Relaxed crystal structures

Cr2P3 (C2/m), no spin, relaxed in r2SCAN:
{"group": "C2/m", "cell": {"a": 12.104, "b": 2.954, "c": 8.813, "beta": 124.34}, "sites": [["Cr", "4i", 0.1441, 0, 0.3586], ["Cr", "4i", 0.2506, 0, 0.1335], ["P", "4i", 0.091, 0, 0.8214], ["P", "4i", 0.3696, 0, 0.4552], ["P", "4i", 0.3978, 0, 0.8736]]}

Mo2P3 (C2/m), relaxed in r2SCAN:
{"group": "C2/m", "cell": {"a": 12.796, "b": 3.18, "c": 9.301, "beta": 124.78}, "sites": [["Mo", "4i", 0.1439, 0, 0.359], ["Mo", "4i", 0.2492, 0, 0.1319], ["P", "4i", 0.0912, 0, 0.8178], ["P", "4i", 0.3707, 0, 0.4571], ["P", "4i", 0.4022, 0, 0.8785]]}
